Relaxed structures from a DFT study of Mn substituting for Si at the coincidence interface of Si-terminated CoSi2(111) with β-Si3N4(0001)

They can include metastable forms and reference structures, such as a clean host or a free molecule. Learned potentials proposed many of the starting structures, and made any amorphous part.

A slab (Co20MnN32Si63, net moment 2.3 μB), relaxed in r2SCAN with the first 26 atoms held:
116
Lattice="7.5171 0 0 -3.7586 6.51 0 0 0 38.84" pbc="T T F"
Si 0.153 2.648 15.513
N -0.004 4.341 15.516
Si -1.548 5.051 15.513
Si 1.383 5.323 15.513
N 2.367 0.247 15.559
N 6.115 1.93 15.559
N 2.783 4.335 15.559
N 0.917 2.176 16.954
N -2.339 4.626 16.954
N 1.41 6.22 16.954
Si 2.268 1.125 17.071
Si 5.404 1.406 17.071
N 3.755 2.171 17.07
Si 3.593 3.981 17.071
Si 0.194 2.171 18.574
Si -1.982 5.254 18.574
Si 1.775 5.597 18.574
Si 3.755 2.171 18.934
Co 1.993 0.845 19.334
Co 5.784 1.308 19.334
Co 3.487 4.359 19.334
Co -0.004 4.341 19.508
Si 7.513 0.001 20.088
Si 3.926 0.006 20.184
Si 1.795 3.105 20.184
Si 5.544 3.401 20.184
N -0.003 4.339 6.497
N 2.317 0.263 6.725
N 6.126 1.877 6.725
N 2.824 4.368 6.725
Si -0.028 2.669 6.978
Si -1.438 5.196 6.977
Si 1.456 5.152 6.979
Si 2.369 1.161 8.145
Si 5.321 1.473 8.145
Si 3.576 3.873 8.145
N 3.755 2.169 8.188
N 1.013 2.25 8.245
N -2.32 4.503 8.244
N 1.297 6.263 8.245
N 2.316 0.239 9.673
N 6.146 1.886 9.673
Si 0.179 2.625 9.724
N -0.003 4.339 9.679
N 2.805 4.381 9.673
Si -1.578 5.038 9.724
Si 1.39 5.353 9.724
Si 2.383 1.145 11.144
Si 5.329 1.493 11.144
N 3.755 2.169 11.149
Si 3.554 3.871 11.144
N 0.992 2.16 11.165
N -2.388 4.567 11.165
N 1.386 6.291 11.165
N 2.36 0.223 12.619
N 6.138 1.935 12.619
Si 0.192 2.637 12.618
N -0.004 4.34 12.609
N 2.766 4.351 12.619
Si -1.576 5.023 12.618
Si 1.374 5.361 12.618
Si 2.377 1.156 14.087
Si 5.322 1.484 14.087
N 0.976 2.151 14.075
N 3.755 2.171 14.099
Si 3.566 3.872 14.087
N -2.389 4.587 14.074
N 1.402 6.284 14.074
Si 1.892 1.028 21.666
Si 5.683 1.119 21.671
Si 3.699 4.363 21.668
Si 0.011 4.348 21.765
Co 5.608 3.3 22.42
Co 0.008 0.004 22.463
Co 3.806 0.015 22.464
Co 1.862 3.199 22.462
Si -0.029 2.166 23.229
Si 3.761 2.173 23.225
Si 1.9 5.4 23.232
Si -1.866 5.452 23.232
Si 5.633 3.261 24.643
Si 0.02 0.006 24.753
Si 3.754 0.009 24.757
Si 1.88 3.222 24.756
Co 1.885 5.415 25.538
Co -0.041 2.19 25.565
Co 3.8 2.191 25.568
Co -1.872 5.385 25.566
Si 5.641 0.988 26.252
Si 1.88 1.086 26.305
Si 0.081 4.383 26.256
Si 3.688 4.385 26.254
Mn 5.64 3.247 27.157
Si 0.087 2.119 27.895
Si 3.676 2.12 27.899
Si 1.883 5.42 27.878
Si -1.877 5.516 27.893
Co 1.881 1.079 28.64
Co 5.64 1.129 28.598
Co -0.041 4.311 28.6
Co 3.803 4.312 28.6
Si 1.882 3.258 29.39
Si 0.011 6.499 29.389
Si 3.753 6.5 29.389
Si 5.641 0.998 30.877
Si 1.882 1.08 30.915
Si 0.076 4.379 30.878
Si 3.689 4.379 30.878
Co -1.875 3.253 30.951
Co 1.882 3.263 31.691
Co 0.014 6.501 31.691
Co 3.75 6.501 31.692
Si -0.079 2.215 32.108
Si 3.844 2.216 32.108
Si -1.877 5.33 32.111
Si 1.882 5.423 32.369

A slab (Co20MnN32Si63, net moment 2.6 μB), relaxed in r2SCAN with the first 26 atoms held:
116
Lattice="7.5171 0 0 -3.7586 6.51 0 0 0 38.84" pbc="T T F"
Si 0.153 2.648 15.513
N -0.004 4.341 15.516
Si -1.548 5.051 15.513
Si 1.383 5.323 15.513
N 2.367 0.247 15.559
N 6.115 1.93 15.559
N 2.783 4.335 15.559
N 0.917 2.176 16.954
N -2.339 4.626 16.954
N 1.41 6.22 16.954
Si 2.268 1.125 17.071
Si 5.404 1.406 17.071
N 3.755 2.171 17.07
Si 3.593 3.981 17.071
Si 0.194 2.171 18.574
Si -1.982 5.254 18.574
Si 1.775 5.597 18.574
Si 3.755 2.171 18.934
Co 1.993 0.845 19.334
Co 5.784 1.308 19.334
Co 3.487 4.359 19.334
Co -0.004 4.341 19.508
Si 7.513 0.001 20.088
Si 3.926 0.006 20.184
Si 1.795 3.105 20.184
Si 5.544 3.401 20.184
N -0.004 4.34 6.497
N 2.316 0.264 6.725
N 6.125 1.877 6.725
N 2.823 4.37 6.725
Si -0.029 2.67 6.978
Si -1.438 5.197 6.978
Si 1.455 5.153 6.978
Si 2.369 1.162 8.145
Si 5.321 1.474 8.145
Si 3.575 3.874 8.145
N 3.755 2.17 8.186
N 1.012 2.252 8.244
N -2.321 4.505 8.244
N 1.297 6.265 8.244
N 2.315 0.241 9.673
N 6.146 1.888 9.673
Si 0.178 2.627 9.724
N -0.004 4.34 9.679
N 2.804 4.382 9.673
Si -1.579 5.039 9.724
Si 1.389 5.355 9.724
Si 2.382 1.145 11.144
Si 5.329 1.494 11.144
N 3.755 2.17 11.148
Si 3.553 3.872 11.144
N 0.992 2.161 11.165
N -2.389 4.568 11.165
N 1.386 6.292 11.165
N 2.36 0.223 12.619
N 6.139 1.936 12.619
Si 0.192 2.637 12.618
N -0.004 4.34 12.609
N 2.766 4.352 12.619
Si -1.577 5.023 12.618
Si 1.373 5.362 12.618
Si 2.377 1.156 14.087
Si 5.323 1.484 14.087
N 0.976 2.151 14.074
N 3.755 2.171 14.098
Si 3.565 3.872 14.087
N -2.389 4.587 14.074
N 1.402 6.284 14.074
Si 1.885 1.032 21.672
Si 5.676 1.131 21.67
Si 3.698 4.363 21.671
Si -0.006 4.346 21.769
Co 3.807 0.014 22.445
Co 7.511 0.004 22.444
Co 1.855 3.207 22.443
Co 5.598 3.303 22.446
Si -0.038 2.171 23.228
Si 3.754 2.174 23.222
Si 1.891 5.4 23.227
Si -1.87 5.457 23.229
Si 3.761 0.011 24.756
Si 7.51 0.01 24.753
Si 1.868 3.255 24.755
Si 5.625 3.273 24.757
Co -0.015 2.183 25.517
Co 3.751 2.18 25.522
Co -1.88 5.442 25.517
Co 1.875 5.425 25.515
Si 1.866 1.097 26.285
Si 5.634 1.088 26.285
Si -0.007 4.351 26.313
Si 3.756 4.356 26.285
Si -0.01 2.187 27.815
Si 3.75 2.187 27.825
Si -1.883 5.442 27.816
Si 1.871 5.439 27.813
Co 1.872 1.103 28.588
Co 5.627 1.099 28.587
Co -0.007 4.355 28.622
Co 3.754 4.354 28.587
Si -0.007 0.013 29.368
Si 3.749 0.011 29.381
Si -1.884 3.269 29.382
Si 1.871 3.271 29.38
Si 1.882 1.111 30.88
Si 5.62 1.111 30.88
Si 3.752 4.348 30.879
Mn -0.007 4.358 30.988
Co -0.007 0.02 31.657
Co 3.751 0.036 31.674
Co 1.89 3.265 31.674
Co 5.614 3.264 31.674
Si -0.007 2.156 32.299
Si 3.752 2.187 32.326
Si -1.917 5.462 32.297
Si 1.902 5.462 32.298
